Relaxed surfaces of TiO2 (P42/mnm)

Miller indices refer to the conventional cell with roughly a = 4.6 Å, c = 3.0 Å. A slab's termination, or an adsorbate's site, needn't be the most stable one. Unless it was free, the lattice is the bulk crystal's, which may come from another functional.

A (201) slab (24 O and 12 Ti atoms), relaxed in r2SCAN:
36
Lattice="4.5968 0 0 0 7.4851 0 0 0 25.0728" pbc="T T F"
O 3.461 0.867 7.243
O 0.592 3.863 7.543
Ti 4.536 2.187 7.931
O 3.24 5.679 8.174
Ti 2.558 7.331 8.52
O 1.35 1.419 8.737
Ti 4.557 4.773 9.005
O 3.631 3.024 9.25
O 0.966 6.39 9.477
O 3.338 0.446 10.022
Ti 2.247 2.164 10.437
O 1.416 3.817 10.451
O 3.7 5.331 10.915
Ti 0.15 6.905 11.125
O 0.942 1.198 11.422
O 3.196 2.729 11.916
Ti 2.374 4.503 11.975
O 1.406 6.145 12.303
O 3.704 0.111 12.77
Ti 0.076 1.752 13.098
O 0.898 3.526 13.157
O 3.241 5.057 13.651
Ti 2.448 6.836 13.948
O 1.402 0.925 14.158
O 3.714 2.438 14.621
Ti 4.546 4.092 14.636
O 1.04 5.81 15.051
O 3.264 7.35 15.596
O 1.333 3.231 15.823
Ti 2.259 1.482 16.068
O 3.649 4.837 16.336
Ti 0.26 6.41 16.553
O 0.942 0.576 16.899
Ti 2.238 4.068 17.142
O 2.891 2.392 17.53
O 1.162 5.388 17.83

A (102) slab (32 O and 16 Ti atoms), relaxed in r2SCAN:
48
Lattice="4.5968 0 0 0 9.6565 0 0 0 26.102" pbc="T T F"
O 3.252 6.512 7.355
O 1.295 4.023 8.083
Ti 4.595 5.394 8.069
O 3.678 9.207 8.071
Ti 2.615 7.79 8.522
O 3.306 2.213 8.744
O 0.909 6.66 8.906
Ti 4.373 0.777 9.257
Ti 2.212 3.407 9.531
O 3.671 4.885 9.515
O 1.421 9.225 9.558
O 3.22 7.493 10.204
O 0.918 2.162 10.262
Ti 0.014 6.157 10.811
O 3.682 0.464 10.886
O 1.384 4.835 10.974
Ti 2.129 8.888 11.231
O 3.215 3.103 11.533
O 0.892 7.505 11.756
Ti 0.076 1.911 11.985
O 3.683 5.763 12.313
O 1.408 0.476 12.437
Ti 2.303 4.342 12.516
O 3.198 8.414 12.986
O 0.9 3.12 13.116
Ti 0.005 7.192 13.586
O 3.706 1.401 13.665
O 1.384 5.771 13.789
Ti 2.374 9.623 14.117
O 3.191 4.029 14.346
O 0.917 8.431 14.569
Ti 4.427 2.645 14.871
O 3.682 6.699 15.128
O 1.383 1.414 15.216
Ti 2.312 5.377 15.291
O 3.216 9.372 15.84
O 0.921 4.041 15.898
O 3.72 2.308 16.544
O 1.373 6.649 16.587
Ti 4.51 8.126 16.571
Ti 2.075 1.1 16.844
O 3.208 4.873 17.196
O 1.008 9.321 17.358
Ti 0.317 3.743 17.58
O 1.379 2.327 18.031
Ti 2.296 6.14 18.033
O 3.594 7.511 18.019
O 0.954 5.022 18.747

A (112) slab (32 O and 16 Ti atoms), relaxed in r2SCAN:
48
Lattice="6.5009 0 0 0 7.1404 0 0 0 25.7501" pbc="T T F"
O 0 2.761 7.381
O 1.828 4.845 8.074
O 4.673 4.845 8.074
Ti 0 4.426 8.258
Ti 0 1.303 8.478
O 3.25 0.117 8.69
O 0 6.577 8.889
Ti 3.25 5.377 9.055
O 1.299 1.852 9.577
O 5.202 1.852 9.577
Ti 3.25 1.621 9.683
O 0 4.196 10.07
O 3.25 3.563 10.288
Ti 0 6.102 10.74
O 1.949 5.992 10.8
O 4.552 5.992 10.8
Ti 0 2.476 11.136
O 3.25 1.254 11.425
O 0 0.634 11.663
Ti 3.25 6.45 12
Ti 3.25 3.21 12.107
O 1.291 3.079 12.265
O 5.21 3.079 12.265
O 0 5.461 12.718
O 3.25 4.829 13.032
O 1.96 0.071 13.485
O 4.541 0.071 13.485
Ti 0 7.08 13.643
Ti 0 3.84 13.75
O 3.25 2.515 14.087
O 0 1.895 14.325
Ti 3.25 0.674 14.614
O 1.302 4.298 14.95
O 5.199 4.298 14.95
Ti 3.25 4.188 15.011
O 0 6.727 15.462
O 3.25 6.094 15.681
Ti 0 1.529 16.067
O 1.951 1.298 16.174
O 4.55 1.298 16.174
Ti 0 4.913 16.695
O 3.25 3.713 16.862
O 0 3.032 17.061
Ti 3.25 1.847 17.272
Ti 3.25 5.865 17.493
O 1.422 5.445 17.676
O 5.078 5.445 17.676
O 3.25 0.389 18.369

A (101) slab (20 O and 10 Ti atoms), relaxed in r2SCAN:
30
Lattice="4.5968 0 0 0 5.464 0 0 0 26.1535" pbc="T T F"
O 3.602 0.073 7.397
O 3.294 2.805 7.397
Ti 4.383 1.486 8.189
Ti 2.513 4.218 8.189
O 1.39 0.444 8.849
O 0.909 3.176 8.849
O 3.682 1.632 9.868
O 3.213 4.364 9.868
Ti 2.203 0.497 10.555
Ti 0.095 3.229 10.555
O 1.401 2.029 11.34
O 0.897 4.761 11.34
O 3.178 0.499 12.316
O 3.717 3.231 12.316
Ti 2.298 2.058 13.077
Ti 0 4.79 13.077
O 0.88 0.885 13.838
O 1.418 3.617 13.838
O 3.195 2.087 14.813
O 3.7 4.819 14.813
Ti 4.502 0.887 15.599
Ti 2.394 3.619 15.599
O 0.915 2.484 16.285
O 1.384 5.216 16.285
O 3.688 0.94 17.304
O 3.207 3.672 17.304
Ti 0.214 2.63 17.965
Ti 2.084 5.362 17.965
O 1.303 1.311 18.757
O 0.995 4.043 18.757

A (311) slab (64 O and 32 Ti atoms), relaxed in r2SCAN:
96
Lattice="8.784 0 0 -0.8385 10.8957 0 0 0 25.134" pbc="T T F"
O 6.799 0.635 6.99
O 1.498 0.63 7.201
O 2.454 6.864 7.154
O 5.689 7.697 7.496
Ti 8.513 0.306 7.659
Ti 4.169 6.621 7.78
Ti 5.35 0.699 8.157
O 4.195 4.816 8.179
O -0.306 7.268 8.291
O 3.729 10.043 8.347
O 3.95 2.002 8.445
Ti 2.049 1.62 8.682
O 0.001 1.704 8.746
Ti 1.452 7.244 8.689
O 7.767 9.793 8.803
Ti 6.828 7.881 8.911
O 8.277 4.177 9.08
O 3.567 7.319 9.271
O 6.352 0.996 9.634
O 2.072 3.373 9.56
Ti 3.973 3.766 9.608
O 1.59 8.889 9.596
Ti 7.429 2.704 9.727
O 6.13 6.413 9.723
Ti 3.543 9.067 9.977
O 2.056 0.561 10.114
O 5.839 3.667 10.09
O 5.504 9.129 10.138
O 1.509 6.061 10.166
Ti 0.631 4.453 10.481
Ti 0.06 9.788 10.551
O 8.013 8.211 10.9
O 3.994 5.122 10.982
O 3.639 10.546 11.121
O 8.451 2.813 11.157
Ti 5.907 5.357 11.197
Ti 5.613 10.571 11.318
O 8.329 0.019 11.358
O 7.904 5.465 11.399
O 3.926 2.35 11.536
O 3.489 7.85 11.664
Ti 3.025 0.737 11.962
Ti 2.555 6.081 12.074
O 1.112 9.917 12.184
O 1.624 4.486 12.25
O 6.448 1.414 12.386
O 6.013 6.876 12.397
Ti 7.977 7.02 12.382
O 1.514 1.71 12.737
O 1.078 7.172 12.748
Ti 8.334 1.566 12.752
O 5.902 4.1 12.884
O 5.576 9.565 12.95
Ti 4.971 2.505 13.06
Ti 4.502 7.849 13.172
O 4.037 0.736 13.47
O 3.6 6.237 13.598
O 8.406 3.121 13.735
O 7.982 8.567 13.776
Ti 1.074 8.91 13.816
Ti 1.619 3.229 13.937
O 7.86 5.774 13.977
O 3.049 8.935 14.013
O 8.297 0.375 14.234
O 3.532 3.464 14.152
Ti 6.628 9.694 14.583
Ti 6.895 4.133 14.653
O 6.017 2.525 14.968
O 1.688 4.919 15.044
O 5.47 8.025 15.02
O 1.184 10.353 14.996
Ti 3.144 10.415 15.157
O 1.396 2.173 15.411
Ti 0.097 5.882 15.407
Ti 3.553 4.82 15.526
O 1.175 7.59 15.5
O 5.098 10.593 15.538
O 5.455 5.213 15.574
O 3.96 1.268 15.863
O 8.033 4.41 16.054
Ti 0.699 0.705 16.223
O 7.705 9.689 16.331
Ti 6.074 1.342 16.445
O 7.525 6.882 16.388
Ti 5.477 6.966 16.452
O 3.576 6.584 16.689
O 7.832 1.318 16.843
O 2.959 9.439 16.787
O 3.332 3.77 16.955
Ti 2.176 7.887 16.976
Ti 3.357 1.965 17.354
Ti 7.797 8.28 17.475
O 1.837 0.889 17.638
O 6.028 7.956 17.933
O 5.073 1.722 17.979
O 0.728 7.952 18.144
